Relaxed structures from a DFT study of interstitial O at the coincidence interface of NiAl(110) with Ru(0001)

They can include metastable forms and reference structures, such as a clean host or a free molecule. Learned potentials proposed many of the starting structures, and made any amorphous part.

A periodic cell (Al56Ni56ORu60), relaxed in r2SCAN with the first 31 atoms held:
173
Lattice="0 8.0993 0 -11.4542 -4.0497 0 -1.27 0 22.9982" pbc="T T T"
Ru -9.828 -2.694 18.972
Ru -12.131 -1.323 18.952
Ru -7.493 -1.332 18.971
Ru -9.79 0.001 18.965
Ru -5.289 0.001 19.039
Ru -12.131 1.324 18.952
Ru -7.493 1.334 18.971
Ru -2.93 1.272 18.964
Ru -9.828 2.695 18.972
Ru -5.188 2.766 18.962
Ru -12.036 4.05 19.011
Ru -7.566 4.05 18.987
Ru -5.188 5.334 18.962
Ru -2.93 6.829 18.964
Ru -2.924 4.05 19.089
Al -11.429 -2.161 21.174
Al -8.602 -2.043 21.175
Ni -7.287 0.001 21.225
Ni -4.118 0.001 21.246
Ni -1.669 0.001 21.24
Al -5.777 1.871 21.181
Al -8.602 2.044 21.175
Al -11.429 2.162 21.174
Al -2.874 2.252 21.186
Ni -9.928 4.05 21.223
Ni -4.55 4.05 21.21
Ni -1.196 4.05 21.193
Al -2.874 5.849 21.186
Al -5.777 6.229 21.181
Ni -10.062 0.001 21.402
Ni -7.091 4.05 21.38
Ni -8.772 -2.046 0.229
Ni -5.892 -2.006 0.231
Al -4.449 0.001 0.212
Ni -8.771 2.048 0.229
Ni -5.892 2.009 0.232
Ni -3.035 2.037 0.2
Ni -0.181 2.036 0.199
Al -10.226 4.05 0.193
Al -1.607 4.05 0.208
Ni -3.033 6.066 0.201
Ni -0.183 6.066 0.198
Al -10.212 0.003 0.292
Al -7.329 0 0.273
Al -1.614 0.002 0.296
Al -7.323 4.051 0.254
Al -4.454 4.052 0.307
Al -10.208 -2.028 2.249
Al -10.208 2.03 2.249
Ni -8.78 4.051 2.234
Al -7.333 -2.024 2.26
Ni -8.77 0.001 2.272
Ni -5.884 0.002 2.252
Ni -3.048 0.001 2.272
Ni -0.176 0.001 2.259
Al -7.333 2.026 2.26
Al -4.463 2.022 2.264
Al -1.61 2.026 2.251
Ni -3.023 4.05 2.267
Ni -5.902 4.051 2.274
Ni -0.194 4.051 2.264
Al -4.462 6.079 2.263
Al -1.611 6.075 2.251
Ni -11.635 -2.027 4.276
Ni -8.779 -2.021 4.272
Al -10.211 -0.001 4.274
Al -7.33 -0.001 4.274
Al -4.471 -0.001 4.299
Al -1.608 -0.001 4.281
Ni -11.635 2.026 4.276
Ni -8.779 2.02 4.271
Ni -5.903 2.035 4.287
Ni -3.032 2.028 4.293
Al -10.204 4.049 4.269
Al -7.353 4.048 4.27
Al -4.464 4.049 4.277
Al -1.605 4.049 4.282
Ni -5.903 6.063 4.287
Ni -3.031 6.069 4.293
Al -10.213 -2.029 6.305
Al -7.354 -2.029 6.288
Ni -11.636 -0.002 6.299
Ni -8.785 -0.003 6.279
Ni -5.928 -0.003 6.318
Ni -3.007 -0.002 6.327
Al -10.213 2.025 6.305
Al -7.354 2.024 6.287
Al -4.465 2.022 6.301
Al -1.597 2.025 6.318
Ni -11.625 4.047 6.298
Ni -8.8 4.047 6.293
Ni -5.914 4.047 6.278
Ni -3.017 4.047 6.295
Al -4.465 6.072 6.301
Al -1.598 6.069 6.318
Al -4.469 -0.002 8.247
Ni -8.783 -2.045 8.326
Al -10.206 -0.003 8.274
Al -7.374 -0.003 8.292
Al -1.584 -0.004 8.313
Ni -8.783 2.039 8.326
Ni -5.916 2.04 8.296
Ni -3.027 2.075 8.343
Al -10.212 4.048 8.341
Al -7.374 4.047 8.276
Al -4.468 4.045 8.268
Ni -3.03 6.018 8.343
Ni -5.914 6.053 8.295
Ni -11.637 -2.017 8.378
Ni -11.633 2.012 8.378
Al -1.589 4.049 8.365
O -4.392 -0.004 10.082
Ni -5.914 4.046 10.14
Ni -8.84 -0.003 10.232
Ni -11.662 4.05 10.348
Al -10.143 -2.156 10.392
Al -7.344 -2.061 10.396
Ni -11.336 0.001 10.391
Al -4.555 1.897 10.411
Al -7.347 2.059 10.398
Al -10.142 2.156 10.392
Al -1.592 2.28 10.418
Ni -8.695 4.049 10.365
Ni -3.29 4.049 10.384
Al -1.594 5.82 10.416
Al -4.557 6.198 10.412
Ni -6.329 0 10.451
Ni -2.509 0 10.537
Ru -1.406 4.054 12.504
Ru -10.565 -1.269 12.645
Ru -5.949 -1.349 12.642
Ru -8.164 0.006 12.599
Ru -10.565 1.277 12.646
Ru -5.95 1.358 12.641
Ru -8.282 2.737 12.641
Ru -3.635 2.696 12.615
Ru -10.485 4.053 12.577
Ru -5.947 4.057 12.618
Ru -8.283 5.372 12.64
Ru -3.635 5.408 12.618
Ru -1.368 6.817 12.65
Ru -3.676 0.005 12.74
Ru -1.369 1.287 12.651
Ru -9.802 -2.688 14.742
Ru -12.091 -1.342 14.726
Ru -7.502 -1.346 14.749
Ru -9.766 0.003 14.734
Ru -12.09 1.348 14.726
Ru -2.913 1.359 14.749
Ru -9.803 2.693 14.741
Ru -5.199 2.717 14.723
Ru -7.497 4.055 14.717
Ru -5.199 5.391 14.726
Ru -2.913 6.747 14.747
Ru -5.236 0.005 14.761
Ru -7.501 1.353 14.752
Ru -12.061 4.051 14.781
Ru -2.922 4.051 14.774
Ru -3.706 0.001 16.846
Ru -10.534 4.05 16.847
Ru -1.393 4.052 16.821
Ru -5.963 -1.36 16.867
Ru -10.556 -1.339 16.874
Ru -8.255 0 16.877
Ru -10.556 1.34 16.877
Ru -1.381 1.346 16.89
Ru -5.962 1.363 16.867
Ru -8.265 2.705 16.866
Ru -3.671 2.702 16.88
Ru -5.992 4.05 16.887
Ru -8.265 5.397 16.868
Ru -3.67 5.399 16.88
Ru -1.382 6.756 16.89

A periodic cell (Al56Ni56ORu60), relaxed in r2SCAN with the first 31 atoms held:
173
Lattice="0 8.0993 0 -11.4542 -4.0497 0 -1.27 0 22.9982" pbc="T T T"
Ru -9.828 -2.694 18.972
Ru -12.131 -1.323 18.952
Ru -7.493 -1.332 18.971
Ru -9.79 0.001 18.965
Ru -5.289 0.001 19.039
Ru -12.131 1.324 18.952
Ru -7.493 1.334 18.971
Ru -2.93 1.272 18.964
Ru -9.828 2.695 18.972
Ru -5.188 2.766 18.962
Ru -12.036 4.05 19.011
Ru -7.566 4.05 18.987
Ru -5.188 5.334 18.962
Ru -2.93 6.829 18.964
Ru -2.924 4.05 19.089
Al -11.429 -2.161 21.174
Al -8.602 -2.043 21.175
Ni -7.287 0.001 21.225
Ni -4.118 0.001 21.246
Ni -1.669 0.001 21.24
Al -5.777 1.871 21.181
Al -8.602 2.044 21.175
Al -11.429 2.162 21.174
Al -2.874 2.252 21.186
Ni -9.928 4.05 21.223
Ni -4.55 4.05 21.21
Ni -1.196 4.05 21.193
Al -2.874 5.849 21.186
Al -5.777 6.229 21.181
Ni -10.062 0.001 21.402
Ni -7.091 4.05 21.38
Ni -8.775 -2.047 0.228
Ni -5.897 -2.005 0.231
Al -4.454 0.002 0.211
Ni -5.897 2.01 0.232
Ni -3.039 2.037 0.201
Ni -0.181 2.038 0.199
Ni -8.773 2.051 0.228
Al -10.229 4.051 0.191
Al -1.609 4.051 0.211
Ni -3.036 6.068 0.202
Ni -0.183 6.066 0.198
Al -10.212 0.003 0.295
Al -7.335 0.002 0.274
Al -1.616 0.004 0.294
Al -7.325 4.053 0.254
Al -4.456 4.053 0.307
Al -1.612 2.03 2.248
Ni -8.785 4.053 2.23
Al -1.612 6.077 2.248
Al -10.21 -2.025 2.253
Al -7.343 -2.021 2.265
Ni -8.774 0.004 2.281
Ni -5.901 0.003 2.252
Ni -3.053 0.004 2.265
Ni -0.175 0.004 2.256
Al -10.21 2.032 2.253
Al -7.342 2.027 2.265
Al -4.472 2.025 2.26
Ni -5.911 4.054 2.273
Ni -3.027 4.053 2.27
Ni -0.193 4.053 2.267
Al -4.472 6.081 2.26
Ni -11.64 -2.023 4.278
Ni -8.788 -2.024 4.289
Al -10.214 0.003 4.287
Al -7.345 0.003 4.296
Al -4.485 0.003 4.279
Al -1.613 0.003 4.271
Ni -11.641 2.028 4.277
Ni -8.788 2.03 4.287
Ni -5.915 2.038 4.289
Ni -3.04 2.027 4.278
Al -10.213 4.052 4.269
Al -7.359 4.053 4.27
Al -4.47 4.053 4.277
Al -1.612 4.052 4.283
Ni -5.914 6.066 4.287
Ni -3.039 6.079 4.279
Al -10.228 -2.026 6.317
Al -7.361 -2.023 6.297
Ni -11.653 0.003 6.308
Ni -8.819 0.002 6.329
Ni -5.896 0.003 6.318
Ni -3.04 0.002 6.286
Al -10.228 2.031 6.315
Al -7.362 2.028 6.296
Al -4.471 2.028 6.292
Al -1.613 2.029 6.309
Ni -11.644 4.052 6.293
Ni -8.81 4.053 6.287
Ni -5.912 4.052 6.277
Ni -3.026 4.052 6.299
Al -4.472 6.076 6.292
Al -1.613 6.075 6.309
Al -7.357 0.004 8.243
Ni -8.801 -2.076 8.338
Al -10.241 0.003 8.318
Al -4.458 0.004 8.307
Al -1.624 0.002 8.278
Ni -5.919 2.048 8.291
Ni -3.049 2.046 8.333
Ni -8.802 2.084 8.335
Al -7.367 4.053 8.258
Al -4.463 4.052 8.282
Al -1.624 4.053 8.349
Ni -5.919 6.059 8.294
Ni -3.051 6.059 8.333
Ni -11.654 -2.027 8.378
Ni -11.652 2.032 8.378
Al -10.248 4.053 8.359
O -7.439 0.008 10.076
Ni -5.947 4.052 10.139
Ni -11.616 0.003 10.35
Ni -2.986 0.003 10.256
Al -10.238 -2.274 10.414
Al -7.297 -1.892 10.411
Al -7.295 1.902 10.41
Al -4.507 2.065 10.395
Al -1.687 2.172 10.394
Al -10.236 2.277 10.412
Ni -11.959 4.052 10.396
Ni -8.571 4.052 10.367
Ni -3.168 4.052 10.375
Al -1.688 5.932 10.393
Al -4.505 6.038 10.396
Ni -9.318 -0.002 10.547
Ni -5.508 0.001 10.474
Ru -10.487 4.052 12.515
Ru -5.938 -1.358 12.645
Ru -10.551 -1.272 12.635
Ru -3.716 0.006 12.619
Ru -10.549 1.28 12.634
Ru -5.94 1.362 12.647
Ru -8.261 2.72 12.609
Ru -3.612 2.72 12.647
Ru -5.944 4.055 12.613
Ru -1.403 4.055 12.574
Ru -8.26 5.386 12.609
Ru -3.612 5.386 12.648
Ru -8.213 0.003 12.738
Ru -1.354 1.295 12.653
Ru -1.354 6.812 12.65
Ru -9.794 -2.691 14.723
Ru -12.087 -1.349 14.724
Ru -2.916 1.343 14.725
Ru -12.087 1.354 14.723
Ru -9.795 2.697 14.724
Ru -5.199 2.715 14.734
Ru -7.491 4.053 14.711
Ru -5.199 5.391 14.738
Ru -2.916 6.763 14.723
Ru -7.49 -1.359 14.762
Ru -9.774 0.003 14.766
Ru -5.223 0.003 14.76
Ru -7.489 1.365 14.764
Ru -12.057 4.051 14.779
Ru -2.918 4.052 14.787
Ru -3.701 0.001 16.842
Ru -10.531 4.051 16.839
Ru -1.39 4.052 16.823
Ru -5.958 -1.358 16.871
Ru -10.556 -1.344 16.879
Ru -8.25 -0.001 16.888
Ru -10.557 1.344 16.88
Ru -1.383 1.342 16.883
Ru -5.956 1.36 16.872
Ru -8.264 2.709 16.867
Ru -3.665 2.697 16.88
Ru -5.988 4.049 16.88
Ru -8.263 5.391 16.869
Ru -3.664 5.404 16.88
Ru -1.383 6.758 16.881

A periodic cell (Al56Ni56ORu60), relaxed in r2SCAN with the first 31 atoms held:
173
Lattice="0 8.0993 0 -11.4542 -4.0497 0 -1.27 0 22.9982" pbc="T T T"
Ru -9.828 -2.694 18.972
Ru -12.131 -1.323 18.952
Ru -7.493 -1.332 18.971
Ru -9.79 0.001 18.965
Ru -5.289 0.001 19.039
Ru -12.131 1.324 18.952
Ru -7.493 1.334 18.971
Ru -2.93 1.272 18.964
Ru -9.828 2.695 18.972
Ru -5.188 2.766 18.962
Ru -12.036 4.05 19.011
Ru -7.566 4.05 18.987
Ru -5.188 5.334 18.962
Ru -2.93 6.829 18.964
Ru -2.924 4.05 19.089
Al -11.429 -2.161 21.174
Al -8.602 -2.043 21.175
Ni -7.287 0.001 21.225
Ni -4.118 0.001 21.246
Ni -1.669 0.001 21.24
Al -5.777 1.871 21.181
Al -8.602 2.044 21.175
Al -11.429 2.162 21.174
Al -2.874 2.252 21.186
Ni -9.928 4.05 21.223
Ni -4.55 4.05 21.21
Ni -1.196 4.05 21.193
Al -2.874 5.849 21.186
Al -5.777 6.229 21.181
Ni -10.062 0.001 21.402
Ni -7.091 4.05 21.38
Ni -8.776 -2.055 0.225
Ni -5.9 -2.013 0.229
Al -4.457 -0.005 0.212
Ni -8.777 2.041 0.234
Ni -5.903 2 0.237
Ni -3.041 2.029 0.203
Ni -0.185 2.031 0.198
Al -10.23 4.043 0.195
Al -1.611 4.044 0.213
Ni -3.04 6.059 0.202
Ni -0.183 6.058 0.202
Al -10.215 -0.006 0.296
Al -7.338 -0.006 0.275
Al -1.618 -0.007 0.296
Al -7.328 4.042 0.256
Al -4.46 4.041 0.308
Al -1.621 2.011 2.249
Ni -8.787 4.035 2.239
Al -10.214 -2.044 2.251
Al -7.347 -2.04 2.261
Ni -8.778 -0.018 2.28
Ni -5.908 -0.015 2.257
Ni -3.06 -0.015 2.268
Ni -0.177 -0.015 2.26
Al -10.21 2.013 2.265
Al -7.351 2.01 2.277
Al -4.481 2.007 2.265
Ni -5.919 4.035 2.278
Ni -3.036 4.034 2.273
Ni -0.194 4.034 2.272
Al -4.478 6.063 2.257
Al -1.615 6.058 2.25
Ni -11.65 -2.047 4.271
Ni -8.786 -2.043 4.275
Al -10.213 -0.02 4.295
Al -7.355 -0.021 4.303
Al -4.498 -0.023 4.284
Al -1.623 -0.023 4.27
Ni -11.645 2.002 4.287
Ni -8.788 2.005 4.322
Ni -5.927 2.005 4.305
Ni -3.056 1.999 4.288
Al -10.213 4.027 4.278
Al -7.365 4.027 4.288
Al -4.486 4.024 4.282
Al -1.624 4.026 4.278
Ni -5.925 6.048 4.276
Ni -3.052 6.051 4.274
Al -10.256 -2.053 6.286
Al -7.348 -2.058 6.302
Ni -11.677 -0.025 6.29
Ni -5.923 -0.044 6.334
Ni -3.058 -0.032 6.28
Al -10.233 1.997 6.335
Al -7.372 1.992 6.338
Al -4.492 1.983 6.314
Al -1.626 1.995 6.31
Ni -11.662 4.013 6.284
Ni -8.812 4.023 6.324
Ni -5.917 4.009 6.295
Ni -3.044 4.011 6.296
Al -4.474 6.04 6.286
Al -1.629 6.041 6.306
Ni -8.8 -0.025 6.359
Ni -8.885 -2.223 8.209
Al -10.283 -0.022 8.306
Al -7.318 -0.01 8.341
Al -4.46 -0.037 8.326
Al -1.638 -0.024 8.266
Ni -3.049 2.004 8.349
Al -7.357 3.995 8.294
Al -4.461 3.999 8.28
Ni -5.827 6.021 8.3
Ni -3.046 6.027 8.343
Ni -11.667 -2.05 8.389
Ni -11.697 2.005 8.389
Ni -8.84 1.998 8.416
Ni -5.923 1.959 8.37
Al -10.287 4.004 8.357
Al -1.642 4.019 8.354
O -8.269 -0.944 9.569
Ni -5.905 4.008 10.144
Ni -11.598 -0.033 10.333
Ni -2.986 -0.019 10.252
Ni -12.006 -4.04 10.402
Al -10.275 -2.284 10.419
Ni -5.728 0.006 10.386
Al -7.314 1.921 10.441
Al -4.503 1.977 10.419
Al -1.707 2.184 10.409
Al -10.335 2.357 10.446
Ni -8.595 4.032 10.387
Ni -3.225 4.036 10.384
Al -1.709 5.891 10.412
Al -4.505 6.092 10.406
Al -7.196 -2.056 10.498
Ni -9.272 0.315 10.59
Ru -10.488 4.06 12.521
Ru -10.535 -1.259 12.619
Ru -5.933 -1.334 12.628
Ru -3.705 0.015 12.61
Ru -5.937 1.357 12.625
Ru -8.258 2.736 12.643
Ru -3.612 2.722 12.644
Ru -5.941 4.069 12.617
Ru -1.398 4.061 12.564
Ru -8.275 5.377 12.637
Ru -3.609 5.394 12.645
Ru -8.165 0.01 12.68
Ru -10.534 1.298 12.651
Ru -1.342 1.304 12.659
Ru -1.342 6.809 12.651
Ru -9.796 -2.683 14.735
Ru -12.078 -1.339 14.718
Ru -2.912 1.347 14.722
Ru -12.087 1.359 14.73
Ru -9.795 2.703 14.735
Ru -5.197 2.722 14.727
Ru -7.487 4.054 14.719
Ru -5.193 5.396 14.735
Ru -2.913 6.768 14.721
Ru -7.486 -1.358 14.757
Ru -9.762 0.005 14.753
Ru -5.215 0.01 14.756
Ru -7.488 1.359 14.753
Ru -12.058 4.055 14.787
Ru -2.916 4.054 14.781
Ru -3.7 0.003 16.841
Ru -10.53 4.054 16.843
Ru -1.388 4.052 16.822
Ru -5.955 -1.354 16.866
Ru -10.554 -1.339 16.878
Ru -8.248 -0.002 16.884
Ru -10.553 1.343 16.88
Ru -1.381 1.346 16.884
Ru -5.955 1.362 16.865
Ru -8.262 2.707 16.87
Ru -3.665 2.699 16.878
Ru -5.987 4.052 16.883
Ru -8.262 5.394 16.869
Ru -3.662 5.406 16.88
Ru -1.382 6.76 16.883

A periodic cell (Al56Ni56ORu60), relaxed in r2SCAN with the first 31 atoms held:
173
Lattice="0 8.0993 0 -11.4542 -4.0497 0 -1.27 0 22.9982" pbc="T T T"
Ru -9.828 -2.694 18.972
Ru -12.131 -1.323 18.952
Ru -7.493 -1.332 18.971
Ru -9.79 0.001 18.965
Ru -5.289 0.001 19.039
Ru -12.131 1.324 18.952
Ru -7.493 1.334 18.971
Ru -2.93 1.272 18.964
Ru -9.828 2.695 18.972
Ru -5.188 2.766 18.962
Ru -12.036 4.05 19.011
Ru -7.566 4.05 18.987
Ru -5.188 5.334 18.962
Ru -2.93 6.829 18.964
Ru -2.924 4.05 19.089
Al -11.429 -2.161 21.174
Al -8.602 -2.043 21.175
Ni -7.287 0.001 21.225
Ni -4.118 0.001 21.246
Ni -1.669 0.001 21.24
Al -5.777 1.871 21.181
Al -8.602 2.044 21.175
Al -11.429 2.162 21.174
Al -2.874 2.252 21.186
Ni -9.928 4.05 21.223
Ni -4.55 4.05 21.21
Ni -1.196 4.05 21.193
Al -2.874 5.849 21.186
Al -5.777 6.229 21.181
Ni -10.062 0.001 21.402
Ni -7.091 4.05 21.38
Ni -8.762 -2.045 0.231
Ni -5.882 -2.005 0.232
Al -4.436 0.002 0.21
Ni -8.761 2.049 0.23
Ni -5.881 2.01 0.233
Ni -3.02 2.036 0.201
Ni -0.166 2.038 0.199
Al -10.213 4.051 0.194
Al -1.592 4.051 0.209
Ni -3.019 6.068 0.202
Ni -0.168 6.066 0.198
Al -10.199 0.003 0.294
Al -7.32 0.002 0.271
Al -1.598 0.003 0.295
Al -7.313 4.053 0.255
Al -4.441 4.053 0.305
Ni -5.866 0.004 2.248
Ni -8.761 4.053 2.236
Al -10.184 -2.026 2.258
Al -7.314 -2.022 2.26
Ni -8.749 0.004 2.273
Ni -3.017 0.003 2.269
Ni -0.146 0.004 2.261
Al -10.184 2.032 2.258
Al -7.314 2.028 2.26
Al -4.438 2.025 2.255
Al -1.581 2.029 2.252
Ni -5.88 4.053 2.273
Ni -2.994 4.053 2.266
Ni -0.167 4.053 2.266
Al -4.438 6.081 2.255
Al -1.581 6.077 2.252
Ni -11.602 -2.019 4.29
Ni -8.739 -2.016 4.282
Al -10.173 0.002 4.283
Al -7.293 0.002 4.277
Al -4.44 0.002 4.279
Al -1.571 0.002 4.282
Ni -11.603 2.023 4.29
Ni -8.739 2.019 4.281
Ni -5.864 2.034 4.275
Ni -3.001 2.023 4.28
Al -10.17 4.052 4.287
Al -7.314 4.052 4.271
Al -4.424 4.052 4.272
Al -1.575 4.051 4.284
Ni -5.865 6.07 4.273
Ni -3 6.08 4.28
Al -10.164 -2.022 6.306
Al -7.285 -2.019 6.288
Ni -11.608 0.002 6.304
Ni -8.718 0.002 6.296
Ni -5.85 0.001 6.309
Ni -3.001 0.001 6.294
Al -10.164 2.026 6.306
Al -7.286 2.022 6.288
Al -4.42 2.023 6.304
Al -1.572 2.03 6.318
Ni -11.604 4.051 6.322
Ni -8.726 4.052 6.301
Ni -5.843 4.05 6.267
Ni -2.987 4.051 6.3
Al -4.42 6.08 6.303
Al -1.572 6.073 6.318
Al -7.26 4.052 8.239
Ni -8.708 -2.019 8.315
Al -10.157 0.002 8.265
Al -7.276 0.002 8.321
Al -4.417 0.003 8.321
Al -1.575 0.002 8.295
Ni -8.71 2.024 8.317
Ni -5.848 2.008 8.325
Al -10.156 4.054 8.296
Al -4.403 4.051 8.269
Ni -5.847 6.095 8.325
Ni -11.592 -1.989 8.356
Ni -11.589 1.996 8.358
Ni -2.985 2.043 8.372
Al -1.565 4.053 8.371
Ni -2.986 6.061 8.371
Ni -5.815 4.053 10.149
Ni -8.785 0.004 10.21
O -10.203 4.056 10.202
Ni -5.828 0.002 10.346
Ni -2.993 0.002 10.27
Al -10.047 -2.166 10.38
Al -7.235 -1.921 10.425
Ni -11.321 0.005 10.376
Al -7.235 1.926 10.425
Al -4.477 1.964 10.411
Al -10.047 2.176 10.383
Al -1.591 2.267 10.428
Ni -8.23 4.052 10.39
Ni -3.224 4.052 10.395
Al -1.593 5.839 10.427
Al -4.476 6.14 10.411
Ni -0.681 0.002 10.511
Ru -1.416 4.054 12.515
Ru -10.589 -1.292 12.616
Ru -5.957 -1.341 12.631
Ru -8.214 0.005 12.606
Ru -3.736 0.006 12.623
Ru -10.589 1.299 12.617
Ru -5.958 1.348 12.632
Ru -8.292 2.721 12.638
Ru -3.649 2.719 12.643
Ru -6 4.056 12.609
Ru -8.292 5.385 12.638
Ru -3.65 5.388 12.645
Ru -1.401 1.307 12.682
Ru -10.564 4.053 12.684
Ru -1.4 6.801 12.681
Ru -9.811 -2.686 14.747
Ru -12.102 -1.34 14.726
Ru -7.513 -1.349 14.742
Ru -9.779 0.003 14.719
Ru -12.102 1.348 14.725
Ru -2.941 1.348 14.739
Ru -7.513 1.355 14.744
Ru -9.812 2.692 14.746
Ru -5.223 2.718 14.72
Ru -7.521 4.054 14.728
Ru -5.223 5.388 14.723
Ru -2.942 6.758 14.738
Ru -5.238 0.004 14.76
Ru -12.086 4.052 14.794
Ru -2.936 4.051 14.773
Ru -3.716 0.002 16.845
Ru -1.402 4.052 16.818
Ru -5.97 -1.356 16.86
Ru -10.563 -1.335 16.876
Ru -8.26 0 16.873
Ru -10.563 1.336 16.877
Ru -1.394 1.347 16.89
Ru -5.969 1.359 16.861
Ru -8.272 2.701 16.868
Ru -3.679 2.7 16.879
Ru -5.998 4.05 16.885
Ru -10.541 4.05 16.854
Ru -8.271 5.4 16.87
Ru -3.679 5.401 16.879
Ru -1.394 6.754 16.89

A periodic cell (Al56Ni56ORu60), relaxed in r2SCAN with the first 31 atoms held:
173
Lattice="0 8.0993 0 -11.4542 -4.0497 0 -1.27 0 22.9982" pbc="T T T"
Ru -9.828 -2.694 18.972
Ru -12.131 -1.323 18.952
Ru -7.493 -1.332 18.971
Ru -9.79 0.001 18.965
Ru -5.289 0.001 19.039
Ru -12.131 1.324 18.952
Ru -7.493 1.334 18.971
Ru -2.93 1.272 18.964
Ru -9.828 2.695 18.972
Ru -5.188 2.766 18.962
Ru -12.036 4.05 19.011
Ru -7.566 4.05 18.987
Ru -5.188 5.334 18.962
Ru -2.93 6.829 18.964
Ru -2.924 4.05 19.089
Al -11.429 -2.161 21.174
Al -8.602 -2.043 21.175
Ni -7.287 0.001 21.225
Ni -4.118 0.001 21.246
Ni -1.669 0.001 21.24
Al -5.777 1.871 21.181
Al -8.602 2.044 21.175
Al -11.429 2.162 21.174
Al -2.874 2.252 21.186
Ni -9.928 4.05 21.223
Ni -4.55 4.05 21.21
Ni -1.196 4.05 21.193
Al -2.874 5.849 21.186
Al -5.777 6.229 21.181
Ni -10.062 0.001 21.402
Ni -7.091 4.05 21.38
Ni -8.789 -2.046 0.229
Ni -5.907 -2.006 0.231
Al -4.464 0.001 0.209
Ni -8.788 2.048 0.229
Ni -5.907 2.008 0.231
Ni -3.047 2.035 0.202
Ni -0.195 2.037 0.2
Al -10.241 4.05 0.191
Al -1.623 4.05 0.211
Ni -3.046 6.067 0.203
Ni -0.197 6.066 0.2
Al -10.227 0.002 0.293
Al -7.346 0 0.272
Al -1.627 0.002 0.295
Al -7.337 4.052 0.253
Al -4.467 4.051 0.308
Ni -5.916 0.002 2.249
Ni -8.81 4.052 2.231
Al -10.237 -2.027 2.252
Al -7.365 -2.023 2.255
Ni -8.802 0.002 2.274
Ni -3.073 0.002 2.265
Ni -0.201 0.002 2.258
Al -10.237 2.03 2.252
Al -7.365 2.026 2.256
Al -4.491 2.024 2.259
Al -1.636 2.027 2.256
Ni -5.93 4.051 2.274
Ni -3.047 4.051 2.274
Ni -0.223 4.052 2.267
Al -4.491 6.079 2.259
Al -1.636 6.075 2.257
Ni -11.67 -2.03 4.287
Ni -8.816 -2.018 4.273
Al -10.249 0 4.281
Al -7.373 0.001 4.274
Al -4.521 0 4.281
Al -1.647 0 4.279
Ni -11.671 2.029 4.287
Ni -8.816 2.02 4.272
Ni -5.951 2.032 4.275
Ni -3.079 2.02 4.288
Al -7.396 4.05 4.266
Al -1.647 4.05 4.298
Al -10.24 4.05 4.272
Al -4.508 4.05 4.28
Ni -5.952 6.068 4.274
Ni -3.079 6.08 4.288
Al -10.251 -2.03 6.312
Al -7.404 -2.024 6.3
Ni -11.672 -0.001 6.318
Ni -8.82 -0.002 6.286
Ni -5.975 -0.001 6.309
Ni -3.105 -0.002 6.295
Al -10.25 2.028 6.312
Al -7.405 2.022 6.3
Al -4.54 2.019 6.293
Al -1.657 2.023 6.307
Ni -11.667 4.048 6.3
Ni -8.838 4.048 6.295
Ni -5.984 4.048 6.268
Ni -3.099 4.048 6.314
Al -4.541 6.078 6.292
Al -1.658 6.074 6.307
Al -4.574 4.048 8.25
Al -10.248 -0.002 8.28
Al -7.414 -0.001 8.314
Al -4.553 0 8.328
Al -1.668 -0.002 8.265
Ni -5.987 2.005 8.328
Ni -3.119 2.019 8.314
Al -7.428 4.049 8.268
Al -1.667 4.05 8.299
Ni -5.985 6.092 8.328
Ni -3.122 6.078 8.314
Ni -11.694 -2.049 8.356
Ni -8.843 -2.043 8.367
Ni -11.69 2.047 8.357
Ni -8.846 2.042 8.366
Al -10.27 4.05 8.368
Ni -3.036 0.002 10.219
Ni -6.033 4.049 10.161
O -1.654 4.05 10.21
Ni -8.848 0.001 10.254
Ni -6.034 0.001 10.346
Al -10.241 -2.25 10.427
Al -7.375 -1.963 10.415
Al -4.614 1.918 10.419
Al -7.377 1.964 10.415
Al -1.783 2.171 10.373
Al -10.24 2.254 10.428
Ni -11.964 4.052 10.379
Ni -8.64 4.052 10.38
Ni -3.622 4.052 10.412
Al -1.783 5.931 10.371
Al -4.614 6.185 10.421
Ni -11.172 0.002 10.472
Ru -10.481 4.054 12.52
Ru -5.935 -1.34 12.631
Ru -8.161 0.005 12.609
Ru -3.688 0.007 12.608
Ru -5.935 1.349 12.631
Ru -1.327 1.323 12.622
Ru -8.255 2.744 12.638
Ru -3.615 2.705 12.642
Ru -5.903 4.057 12.622
Ru -8.256 5.364 12.638
Ru -3.617 5.403 12.644
Ru -1.327 6.783 12.618
Ru -10.523 -1.284 12.675
Ru -10.523 1.291 12.676
Ru -1.351 4.055 12.688
Ru -9.78 -2.698 14.748
Ru -12.066 -1.36 14.736
Ru -7.486 -1.351 14.744
Ru -5.207 0.004 14.744
Ru -2.895 1.338 14.716
Ru -12.066 1.367 14.736
Ru -7.485 1.357 14.747
Ru -9.781 2.705 14.748
Ru -5.184 2.713 14.733
Ru -7.473 4.055 14.714
Ru -5.185 5.395 14.737
Ru -2.895 6.77 14.715
Ru -9.743 0.003 14.757
Ru -12.05 4.052 14.785
Ru -2.912 4.052 14.765
Ru -3.696 0.001 16.842
Ru -10.525 4.051 16.849
Ru -1.384 4.052 16.823
Ru -5.952 -1.354 16.861
Ru -10.545 -1.341 16.884
Ru -8.24 0 16.881
Ru -10.545 1.342 16.886
Ru -1.378 1.342 16.886
Ru -5.951 1.357 16.862
Ru -8.253 2.705 16.867
Ru -3.657 2.697 16.878
Ru -5.981 4.05 16.884
Ru -8.252 5.397 16.869
Ru -3.657 5.406 16.878
Ru -1.378 6.759 16.885
